Relaxed structures from a DFT study of Mo on Ru's site at the basal ⟨a⟩ edge dislocation in Ru (P63/mmc)

They can include metastable forms and reference structures, such as a clean host or a free molecule. Learned potentials proposed many of the starting structures, and made any amorphous part.

The defect in the dipole's cell (MoRu743), relaxed in PBEsol with the first 502 atoms held:
744
Lattice="41.8698 0 0 0.0729 25.5336 2.3305 0 0 9.3219" pbc="T T T"
Ru 9.901 5.577 0.554
Ru 4.471 1.298 0.74
Ru 15.733 1.311 0.733
Ru 7.262 1.406 0.698
Ru 10.095 1.443 0.69
Ru 12.938 1.419 0.696
Ru 4.173 5.471 0.749
Ru 16.022 5.474 0.738
Ru 7.103 5.578 0.681
Ru 13.245 5.621 0.669
Ru 35.215 0.752 0.82
Ru 37.989 0.869 0.803
Ru 40.768 1.008 0.784
Ru 1.676 1.15 0.764
Ru 18.534 1.159 0.763
Ru 29.698 4.915 0.788
Ru 32.416 4.92 0.789
Ru 26.981 4.971 0.786
Ru 35.134 4.976 0.785
Ru 24.264 5.072 0.781
Ru 37.849 5.077 0.781
Ru 21.541 5.201 0.775
Ru 40.57 5.202 0.775
Ru 1.43 5.335 0.768
Ru 18.815 5.339 0.767
Ru 8.628 3.496 1.405
Ru 11.547 3.532 1.365
Ru 0.19 3.17 1.537
Ru 20.036 3.173 1.536
Ru 2.963 3.311 1.514
Ru 17.249 3.324 1.504
Ru 5.788 3.47 1.456
Ru 14.428 3.473 1.461
Ru 31.063 7.032 1.546
Ru 25.691 7.139 1.548
Ru 28.376 7.061 1.546
Ru 33.751 7.065 1.547
Ru 36.436 7.144 1.549
Ru 36.339 11.405 1.531
Ru 38.963 11.541 1.546
Ru 38.817 15.85 1.534
Ru 31.051 2.791 1.58
Ru 33.801 2.825 1.576
Ru 25.554 2.906 1.566
Ru 36.548 2.911 1.566
Ru 22.799 3.031 1.552
Ru 39.3 3.033 1.553
Ru 23.013 7.254 1.551
Ru 39.115 7.257 1.551
Ru 20.35 7.39 1.56
Ru 41.782 7.389 1.557
Ru 2.553 7.53 1.575
Ru 17.712 7.539 1.58
Ru 5.15 7.698 1.622
Ru 15.136 7.723 1.636
Ru 41.578 11.687 1.561
Ru 2.316 11.837 1.58
Ru 17.971 11.848 1.583
Ru 4.92 11.984 1.602
Ru 15.368 11.998 1.605
Ru 7.533 12.089 1.621
Ru 10.146 12.115 1.636
Ru 12.755 12.094 1.623
Ru 41.43 16 1.55
Ru 2.19 16.139 1.56
Ru 4.835 16.262 1.568
Ru 7.493 16.35 1.574
Ru 15.468 16.273 1.569
Ru 10.153 16.38 1.577
Ru 12.812 16.356 1.575
Ru 7.663 7.888 1.708
Ru 12.62 7.874 1.74
Ru 10.159 7.818 1.769
Ru 11.422 5.6 2.842
Ru 8.68 5.588 2.918
Ru 8.665 1.425 3.028
Ru 11.523 1.447 3.008
Ru 14.332 1.374 3.049
Ru 5.598 5.536 3.048
Ru 36.601 0.806 3.144
Ru 39.378 0.937 3.123
Ru 0.287 1.079 3.105
Ru 19.927 1.083 3.104
Ru 3.072 1.224 3.084
Ru 17.135 1.235 3.081
Ru 5.876 1.366 3.051
Ru 28.34 4.937 3.118
Ru 31.057 4.91 3.119
Ru 33.775 4.941 3.117
Ru 25.622 5.018 3.114
Ru 36.492 5.023 3.114
Ru 22.904 5.135 3.109
Ru 39.209 5.138 3.109
Ru 0.062 5.268 3.103
Ru 20.179 5.269 3.102
Ru 2.804 5.402 3.094
Ru 17.424 5.408 3.087
Ru 14.637 5.551 3.055
Ru 33.728 9.185 3.083
Ru 36.386 9.271 3.089
Ru 39.031 9.393 3.096
Ru 20.483 9.535 3.108
Ru 41.662 9.532 3.106
Ru 2.405 9.682 3.123
Ru 17.877 9.694 3.126
Ru 38.906 13.695 3.076
Ru 41.514 13.845 3.095
Ru 2.259 13.991 3.11
Ru 4.883 14.128 3.126
Ru 15.413 14.139 3.127
Ru 7.516 14.218 3.138
Ru 12.781 14.225 3.141
Ru 10.149 14.255 3.145
Ru 38.666 18.003 3.083
Ru 41.309 18.143 3.099
Ru 2.106 18.274 3.105
Ru 4.784 18.389 3.108
Ru 15.529 18.399 3.109
Ru 7.47 18.469 3.11
Ru 10.157 18.503 3.111
Ru 12.845 18.476 3.11
Ru 38.25 22.219 3.148
Ru 41.029 22.362 3.119
Ru 1.918 22.499 3.104
Ru 4.67 22.621 3.091
Ru 15.664 22.633 3.09
Ru 7.418 22.709 3.08
Ru 10.166 22.745 3.076
Ru 12.916 22.717 3.08
Ru 33.83 0.711 3.159
Ru 4.992 9.849 3.151
Ru 15.295 9.866 3.158
Ru 7.577 9.971 3.202
Ru 10.145 9.992 3.228
Ru 12.716 9.982 3.209
Ru 10.095 3.496 3.707
Ru 12.965 3.523 3.729
Ru 4.374 3.387 3.818
Ru 15.847 3.402 3.819
Ru 7.219 3.535 3.766
Ru 6.004 24.78 3.836
Ru 14.339 24.794 3.835
Ru 8.776 24.852 3.818
Ru 11.563 24.857 3.816
Ru 29.679 2.797 3.911
Ru 32.426 2.8 3.909
Ru 35.174 2.863 3.902
Ru 24.178 2.965 3.89
Ru 37.924 2.969 3.89
Ru 21.42 3.101 3.875
Ru 40.679 3.101 3.876
Ru 1.574 3.241 3.858
Ru 18.645 3.248 3.851
Ru 29.719 7.038 3.877
Ru 32.407 7.041 3.877
Ru 27.032 7.095 3.877
Ru 35.094 7.098 3.878
Ru 24.351 7.192 3.88
Ru 37.776 7.198 3.88
Ru 21.679 7.32 3.885
Ru 40.451 7.322 3.884
Ru 1.236 7.458 3.894
Ru 19.028 7.463 3.896
Ru 3.858 7.61 3.922
Ru 16.419 7.627 3.931
Ru 37.652 11.47 3.869
Ru 40.271 11.614 3.884
Ru 1.012 11.762 3.901
Ru 3.618 11.914 3.922
Ru 16.671 11.926 3.925
Ru 6.225 12.043 3.942
Ru 14.065 12.057 3.946
Ru 40.121 15.926 3.873
Ru 0.873 16.07 3.886
Ru 3.511 16.205 3.895
Ru 16.792 16.215 3.895
Ru 6.163 16.311 3.901
Ru 14.141 16.321 3.902
Ru 8.823 16.374 3.906
Ru 11.482 16.376 3.906
Ru 39.795 20.197 3.889
Ru 0.649 20.329 3.881
Ru 3.369 20.455 3.876
Ru 16.955 20.466 3.876
Ru 6.086 20.557 3.871
Ru 8.803 20.618 3.868
Ru 11.521 20.618 3.868
Ru 14.239 20.567 3.871
Ru 36.747 24.236 3.919
Ru 39.541 24.381 3.892
Ru 0.451 24.524 3.873
Ru 3.228 24.663 3.855
Ru 17.116 24.674 3.852
Ru 6.408 7.809 3.983
Ru 13.884 7.835 4.021
Ru 8.841 12.116 3.961
Ru 11.449 12.112 3.962
Ru 8.9 7.882 4.086
Ru 11.399 7.853 4.086
Ru 10.269 5.571 5.209
Ru 13.051 5.58 5.301
Ru 40.768 1.008 5.445
Ru 1.677 1.151 5.426
Ru 18.533 1.158 5.423
Ru 4.471 1.296 5.399
Ru 15.732 1.314 5.398
Ru 7.263 1.408 5.362
Ru 10.099 1.441 5.35
Ru 12.938 1.415 5.354
Ru 29.699 4.918 5.45
Ru 32.417 4.917 5.449
Ru 26.981 4.971 5.446
Ru 35.133 4.976 5.447
Ru 24.264 5.072 5.442
Ru 37.85 5.078 5.442
Ru 21.542 5.2 5.436
Ru 40.57 5.203 5.437
Ru 1.424 5.335 5.429
Ru 18.805 5.34 5.428
Ru 4.2 5.466 5.408
Ru 16.055 5.485 5.403
Ru 6.974 5.611 5.356
Ru 35.058 9.222 5.416
Ru 37.711 9.328 5.423
Ru 40.349 9.462 5.431
Ru 1.101 9.605 5.444
Ru 19.177 9.613 5.447
Ru 37.604 13.618 5.395
Ru 40.21 13.77 5.416
Ru 0.951 13.918 5.433
Ru 3.57 14.062 5.449
Ru 39.986 18.074 5.423
Ru 0.77 18.21 5.434
Ru 3.444 18.335 5.437
Ru 6.126 18.435 5.439
Ru 14.188 18.442 5.44
Ru 8.813 18.493 5.441
Ru 11.502 18.498 5.441
Ru 0.54 22.431 5.442
Ru 3.295 22.563 5.428
Ru 17.041 22.574 5.428
Ru 6.044 22.671 5.416
Ru 8.793 22.734 5.408
Ru 11.54 22.739 5.406
Ru 14.29 22.681 5.415
Ru 35.215 0.753 5.481
Ru 37.99 0.869 5.463
Ru 3.703 9.761 5.466
Ru 16.585 9.782 5.469
Ru 6.28 9.925 5.505
Ru 14.003 9.938 5.516
Ru 16.725 14.076 5.45
Ru 6.198 14.183 5.463
Ru 8.833 14.246 5.474
Ru 14.098 14.19 5.466
Ru 11.465 14.251 5.474
Ru 39.644 22.291 5.46
Ru 8.864 9.995 5.552
Ru 11.425 9.997 5.553
Ru 8.654 3.524 6.037
Ru 5.778 3.46 6.131
Ru 11.563 3.492 6.06
Ru 14.411 3.491 6.104
Ru 10.173 24.868 6.145
Ru 31.052 2.791 6.241
Ru 33.8 2.825 6.238
Ru 25.555 2.905 6.227
Ru 36.549 2.911 6.227
Ru 22.8 3.03 6.213
Ru 39.301 3.033 6.214
Ru 0.189 3.17 6.199
Ru 20.034 3.174 6.195
Ru 2.968 3.313 6.171
Ru 17.253 3.323 6.17
Ru 31.063 7.032 6.207
Ru 25.691 7.139 6.209
Ru 28.375 7.061 6.207
Ru 33.75 7.065 6.208
Ru 36.436 7.144 6.209
Ru 23.013 7.254 6.212
Ru 39.115 7.258 6.212
Ru 20.35 7.39 6.219
Ru 41.782 7.389 6.219
Ru 2.556 7.528 6.234
Ru 17.717 7.541 6.242
Ru 36.338 11.404 6.192
Ru 38.963 11.541 6.207
Ru 41.578 11.687 6.222
Ru 2.316 11.837 6.241
Ru 17.971 11.849 6.244
Ru 38.818 15.85 6.194
Ru 41.43 15.999 6.211
Ru 2.19 16.139 6.221
Ru 4.835 16.262 6.229
Ru 7.493 16.349 6.235
Ru 15.468 16.273 6.23
Ru 10.152 16.38 6.238
Ru 12.812 16.356 6.235
Ru 38.414 20.13 6.224
Ru 41.158 20.264 6.215
Ru 2.01 20.394 6.209
Ru 4.727 20.509 6.204
Ru 15.597 20.52 6.204
Ru 7.445 20.594 6.2
Ru 10.162 20.626 6.198
Ru 12.879 20.6 6.2
Ru 38.146 24.308 6.234
Ru 40.931 24.453 6.213
Ru 1.84 24.595 6.194
Ru 18.507 24.604 6.193
Ru 4.617 24.726 6.174
Ru 15.727 24.736 6.174
Ru 7.388 24.823 6.159
Ru 12.949 24.831 6.153
Ru 5.148 7.696 6.282
Ru 15.139 7.734 6.302
Ru 4.92 11.984 6.263
Ru 15.369 11.998 6.266
Ru 7.533 12.088 6.28
Ru 10.145 12.115 6.297
Ru 12.755 12.094 6.286
Ru 10.139 7.82 6.431
Ru 7.669 7.877 6.381
Ru 12.633 7.89 6.387
Ru 8.727 5.606 7.514
Ru 11.46 5.591 7.553
Ru 3.073 1.223 7.745
Ru 17.135 1.237 7.741
Ru 5.872 1.363 7.715
Ru 8.673 1.441 7.674
Ru 11.529 1.432 7.689
Ru 14.325 1.382 7.705
Ru 5.578 5.539 7.727
Ru 14.614 5.551 7.693
Ru 33.728 9.184 7.744
Ru 38.906 13.695 7.737
Ru 38.669 18.001 7.742
Ru 7.418 22.709 7.742
Ru 10.167 22.744 7.737
Ru 12.915 22.716 7.74
Ru 33.826 0.711 7.824
Ru 36.601 0.808 7.803
Ru 39.378 0.937 7.785
Ru 0.286 1.079 7.766
Ru 19.926 1.083 7.765
Ru 28.34 4.937 7.779
Ru 31.057 4.91 7.78
Ru 33.775 4.941 7.779
Ru 25.622 5.018 7.775
Ru 36.492 5.023 7.775
Ru 22.904 5.135 7.77
Ru 39.209 5.138 7.77
Ru 0.06 5.268 7.764
Ru 20.178 5.269 7.763
Ru 2.807 5.401 7.752
Ru 17.427 5.41 7.752
Ru 36.386 9.271 7.75
Ru 39.031 9.393 7.757
Ru 20.483 9.535 7.768
Ru 41.662 9.532 7.768
Ru 2.405 9.682 7.783
Ru 17.878 9.694 7.788
Ru 4.992 9.846 7.812
Ru 15.296 9.871 7.82
Ru 41.515 13.844 7.756
Ru 2.259 13.991 7.771
Ru 4.883 14.127 7.786
Ru 15.413 14.14 7.789
Ru 7.516 14.219 7.8
Ru 12.781 14.225 7.801
Ru 10.149 14.255 7.806
Ru 41.309 18.143 7.761
Ru 2.105 18.275 7.767
Ru 4.785 18.389 7.769
Ru 15.53 18.399 7.77
Ru 7.469 18.47 7.771
Ru 10.158 18.503 7.772
Ru 12.845 18.476 7.771
Ru 38.255 22.221 7.804
Ru 41.028 22.362 7.781
Ru 1.919 22.499 7.765
Ru 4.671 22.622 7.751
Ru 15.664 22.633 7.752
Ru 7.572 9.978 7.861
Ru 10.147 9.992 7.889
Ru 12.711 9.979 7.872
Ru 7.233 3.523 8.403
Ru 10.09 3.501 8.373
Ru 12.978 3.547 8.415
Ru 21.419 3.101 8.536
Ru 40.678 3.101 8.538
Ru 1.576 3.241 8.517
Ru 18.647 3.249 8.515
Ru 4.365 3.387 8.488
Ru 15.836 3.402 8.469
Ru 29.719 7.039 8.538
Ru 32.407 7.04 8.538
Ru 27.032 7.094 8.539
Ru 35.094 7.1 8.539
Ru 24.351 7.193 8.541
Ru 37.776 7.197 8.541
Ru 21.679 7.32 8.545
Ru 40.451 7.322 8.545
Ru 37.652 11.469 8.53
Ru 40.271 11.614 8.545
Ru 40.12 15.926 8.534
Ru 0.873 16.071 8.547
Ru 39.789 20.197 8.549
Ru 0.649 20.33 8.542
Ru 3.37 20.455 8.537
Ru 16.956 20.466 8.537
Ru 6.086 20.557 8.532
Ru 8.803 20.615 8.529
Ru 11.521 20.622 8.529
Ru 14.238 20.566 8.532
Ru 0.45 24.524 8.534
Ru 3.229 24.663 8.515
Ru 17.116 24.675 8.513
Ru 6.003 24.781 8.498
Ru 8.778 24.85 8.479
Ru 14.338 24.793 8.495
Ru 11.565 24.858 8.479
Ru 29.678 2.797 8.571
Ru 32.425 2.8 8.572
Ru 35.175 2.863 8.563
Ru 24.178 2.964 8.551
Ru 37.923 2.969 8.551
Ru 1.237 7.458 8.554
Ru 19.03 7.463 8.559
Ru 3.858 7.607 8.583
Ru 16.42 7.631 8.595
Ru 1.012 11.762 8.562
Ru 3.618 11.912 8.583
Ru 16.671 11.928 8.587
Ru 6.224 12.047 8.604
Ru 8.841 12.112 8.62
Ru 11.449 12.118 8.625
Ru 14.064 12.053 8.607
Ru 3.511 16.204 8.556
Ru 16.792 16.216 8.557
Ru 6.163 16.312 8.562
Ru 14.141 16.32 8.564
Ru 8.823 16.373 8.567
Ru 11.483 16.377 8.567
Ru 36.747 24.234 8.578
Ru 39.541 24.382 8.554
Ru 6.411 7.811 8.66
Ru 13.888 7.837 8.66
Ru 8.905 7.877 8.739
Ru 11.405 7.865 8.753
Ru 35.058 9.221 10.077
Ru 37.71 9.328 10.084
Ru 40.349 9.461 10.092
Ru 1.102 9.605 10.105
Ru 19.177 9.613 10.107
Ru 3.701 9.763 10.126
Ru 16.581 9.779 10.133
Ru 37.604 13.62 10.057
Ru 40.21 13.77 10.077
Ru 0.951 13.918 10.094
Ru 3.57 14.063 10.11
Ru 16.725 14.075 10.112
Ru 6.198 14.181 10.124
Ru 8.833 14.248 10.134
Ru 11.465 14.249 10.136
Ru 14.098 14.192 10.126
Ru 39.985 18.074 10.086
Ru 0.77 18.21 10.094
Ru 3.444 18.335 10.098
Ru 6.126 18.434 10.101
Ru 14.188 18.444 10.101
Ru 8.813 18.495 10.102
Ru 11.502 18.497 10.102
Ru 39.642 22.291 10.123
Ru 0.54 22.431 10.102
Ru 3.295 22.563 10.089
Ru 17.041 22.575 10.089
Ru 6.044 22.671 10.077
Ru 8.793 22.735 10.068
Ru 11.541 22.739 10.069
Ru 14.289 22.68 10.076
Ru 6.283 9.923 10.167
Ru 14.004 9.938 10.177
Ru 8.863 10.001 10.21
Ru 11.424 9.991 10.218
Ru 4.617 24.724 10.837
Ru 15.725 24.739 10.833
Ru 7.392 24.823 10.816
Ru 12.953 24.833 10.817
Ru 10.167 24.869 10.807
Ru 38.411 20.131 10.888
Ru 41.159 20.264 10.876
Ru 2.01 20.394 10.87
Ru 4.728 20.509 10.865
Ru 15.597 20.52 10.865
Ru 7.445 20.593 10.861
Ru 10.162 20.626 10.859
Ru 12.88 20.6 10.861
Ru 38.145 24.309 10.896
Ru 40.932 24.453 10.874
Ru 1.84 24.595 10.855
Ru 18.506 24.604 10.854
Ru 26.878 0.749 0.822
Ru 29.652 0.679 0.839
Ru 32.44 0.683 0.839
Ru 24.1 0.867 0.804
Ru 21.317 1.01 0.784
Ru 31.081 15.541 1.428
Ru 28.441 11.308 1.518
Ru 31.075 11.279 1.512
Ru 33.707 11.314 1.518
Ru 25.809 11.399 1.529
Ru 23.187 11.536 1.546
Ru 28.52 15.543 1.455
Ru 33.655 15.554 1.456
Ru 25.93 15.677 1.5
Ru 36.233 15.684 1.504
Ru 23.346 15.845 1.533
Ru 28.303 2.822 1.577
Ru 20.576 11.691 1.563
Ru 20.738 16.004 1.552
Ru 18.113 16.15 1.561
Ru 32.427 19.922 1.827
Ru 31.09 17.716 2.884
Ru 33.559 17.656 2.931
Ru 28.466 13.434 3.038
Ru 31.079 13.417 3.021
Ru 33.69 13.445 3.037
Ru 28.592 17.635 2.957
Ru 36.077 17.833 3.033
Ru 25.49 0.805 3.143
Ru 22.709 0.938 3.125
Ru 28.409 9.18 3.083
Ru 31.069 9.155 3.08
Ru 25.753 9.264 3.088
Ru 23.109 9.389 3.096
Ru 25.856 13.532 3.057
Ru 36.303 13.547 3.054
Ru 23.253 13.69 3.076
Ru 20.647 13.848 3.096
Ru 18.035 14.001 3.112
Ru 26.074 17.804 3.052
Ru 23.504 17.999 3.083
Ru 20.869 18.149 3.101
Ru 18.207 18.284 3.107
Ru 23.957 22.222 3.147
Ru 21.182 22.366 3.122
Ru 18.417 22.508 3.105
Ru 28.268 0.708 3.164
Ru 31.045 0.667 3.171
Ru 26.803 22.064 3.216
Ru 35.435 22.07 3.188
Ru 29.638 22.042 3.257
Ru 32.562 22.008 3.284
Ru 29.759 11.283 3.845
Ru 32.389 11.288 3.844
Ru 29.802 15.527 3.77
Ru 32.36 15.54 3.763
Ru 27.222 15.605 3.802
Ru 34.944 15.606 3.811
Ru 26.928 2.859 3.902
Ru 35.024 11.349 3.855
Ru 27.124 11.351 3.852
Ru 24.495 11.463 3.87
Ru 21.881 11.614 3.885
Ru 19.273 11.77 3.904
Ru 24.64 15.757 3.852
Ru 37.521 15.77 3.851
Ru 22.047 15.926 3.874
Ru 19.427 16.078 3.888
Ru 25.162 20.064 3.914
Ru 37.017 20.067 3.911
Ru 22.41 20.201 3.892
Ru 19.676 20.339 3.883
Ru 25.479 24.23 3.92
Ru 22.681 24.383 3.895
Ru 19.897 24.53 3.872
Ru 34.242 19.918 3.964
Ru 28.129 19.957 4.007
Ru 28.276 24.127 3.964
Ru 31.114 24.092 3.967
Ru 33.953 24.124 3.957
Ru 30.92 19.965 4.102
Ru 29.842 17.672 5.237
Ru 32.339 17.655 5.227
Ru 27.349 17.706 5.3
Ru 34.824 17.717 5.333
Ru 21.317 1.01 5.445
Ru 27.08 9.216 5.415
Ru 29.739 9.16 5.412
Ru 32.399 9.16 5.412
Ru 24.429 9.324 5.423
Ru 21.794 9.461 5.432
Ru 29.776 13.42 5.358
Ru 32.383 13.417 5.356
Ru 27.158 13.481 5.374
Ru 34.998 13.489 5.376
Ru 24.552 13.615 5.397
Ru 21.95 13.771 5.417
Ru 19.342 13.926 5.435
Ru 24.803 17.919 5.391
Ru 37.367 17.921 5.393
Ru 22.191 18.077 5.425
Ru 19.541 18.218 5.435
Ru 16.869 18.345 5.439
Ru 19.797 22.438 5.443
Ru 26.877 0.747 5.482
Ru 29.655 0.681 5.501
Ru 32.443 0.682 5.499
Ru 24.1 0.867 5.465
Ru 25.362 22.144 5.498
Ru 36.842 22.144 5.501
Ru 22.57 22.293 5.466
Ru 28.244 22.014 5.588
Ru 31.111 22.038 5.607
Ru 33.991 21.994 5.554
Ru 28.511 15.547 6.109
Ru 31.084 15.541 6.092
Ru 33.649 15.561 6.113
Ru 28.303 2.821 6.237
Ru 28.441 11.31 6.176
Ru 31.074 11.279 6.173
Ru 33.707 11.316 6.179
Ru 25.809 11.398 6.191
Ru 23.187 11.539 6.207
Ru 20.576 11.692 6.225
Ru 25.93 15.672 6.166
Ru 36.234 15.68 6.166
Ru 23.346 15.847 6.195
Ru 20.739 16.005 6.212
Ru 18.112 16.149 6.223
Ru 23.789 20.133 6.233
Ru 21.037 20.27 6.217
Ru 18.315 20.404 6.21
Ru 24.079 24.308 6.237
Ru 21.288 24.457 6.214
Ru 26.568 19.991 6.26
Ru 35.617 19.996 6.272
Ru 29.692 24.091 6.308
Ru 32.548 24.108 6.289
Ru 26.882 24.167 6.266
Ru 35.339 24.165 6.268
Ru 32.5 19.944 6.411
Ru 29.773 19.93 6.486
Ru 31.077 17.728 7.543
Ru 33.568 17.642 7.604
Ru 28.622 17.652 7.551
Ru 28.41 9.18 7.744
Ru 31.068 9.155 7.741
Ru 25.752 9.266 7.75
Ru 28.471 13.431 7.697
Ru 31.078 13.422 7.683
Ru 33.69 13.445 7.697
Ru 25.856 13.54 7.718
Ru 36.303 13.547 7.715
Ru 23.254 13.694 7.737
Ru 26.09 17.825 7.689
Ru 36.076 17.831 7.692
Ru 23.511 18.003 7.741
Ru 28.263 0.706 7.821
Ru 31.05 0.667 7.833
Ru 25.49 0.802 7.807
Ru 22.709 0.937 7.785
Ru 23.109 9.389 7.757
Ru 20.648 13.849 7.757
Ru 18.035 14.002 7.773
Ru 20.871 18.149 7.76
Ru 18.207 18.284 7.768
Ru 23.964 22.219 7.813
Ru 21.179 22.367 7.782
Ru 18.418 22.508 7.766
Ru 32.584 22.039 7.915
Ru 26.77 22.075 7.852
Ru 35.428 22.061 7.863
Ru 29.678 22.013 7.951
Ru 29.798 15.546 8.424
Ru 32.362 15.533 8.431
Ru 27.123 11.348 8.515
Ru 29.758 11.289 8.503
Ru 32.389 11.286 8.505
Ru 35.023 11.351 8.515
Ru 24.497 11.468 8.529
Ru 21.881 11.614 8.546
Ru 27.221 15.61 8.472
Ru 34.942 15.606 8.47
Ru 24.647 15.769 8.512
Ru 37.523 15.768 8.514
Ru 22.047 15.928 8.535
Ru 19.429 16.077 8.548
Ru 19.677 20.338 8.544
Ru 19.897 24.53 8.534
Ru 26.929 2.859 8.563
Ru 19.273 11.77 8.564
Ru 27.986 19.936 8.609
Ru 34.113 19.952 8.635
Ru 25.193 20.07 8.582
Ru 37.044 20.061 8.57
Ru 22.404 20.201 8.553
Ru 28.277 24.122 8.618
Ru 31.122 24.095 8.63
Ru 33.954 24.126 8.622
Ru 25.479 24.236 8.583
Ru 22.68 24.382 8.554
Ru 31.302 19.962 8.768
Ru 29.841 17.664 9.868
Ru 32.339 17.664 9.905
Ru 29.777 13.408 10.011
Ru 32.384 13.422 10.019
Ru 27.16 13.495 10.037
Ru 35 13.485 10.036
Ru 34.818 17.716 9.975
Mo 27.366 17.778 9.989
Ru 24.805 17.914 10.048
Ru 27.08 9.225 10.076
Ru 29.739 9.159 10.071
Ru 32.399 9.161 10.073
Ru 24.429 9.323 10.082
Ru 21.794 9.461 10.093
Ru 24.553 13.61 10.053
Ru 21.949 13.771 10.077
Ru 19.342 13.926 10.096
Ru 37.369 17.923 10.056
Ru 22.189 18.078 10.084
Ru 19.545 18.218 10.096
Ru 16.868 18.345 10.1
Ru 22.565 22.293 10.124
Ru 19.798 22.438 10.105
Ru 28.224 21.996 10.218
Ru 33.974 22.003 10.24
Ru 36.85 22.144 10.154
Ru 25.368 22.15 10.163
Ru 31.111 22.034 10.272
Ru 35.64 19.99 10.913
Ru 23.786 20.133 10.89
Ru 21.038 20.27 10.879
Ru 18.315 20.403 10.87
Ru 26.888 24.162 10.932
Ru 35.342 24.167 10.926
Ru 24.075 24.308 10.899
Ru 21.289 24.457 10.875
Ru 26.58 20.01 10.957
Ru 29.68 24.106 10.95
Ru 32.54 24.089 10.967
Ru 29.696 19.942 11.084
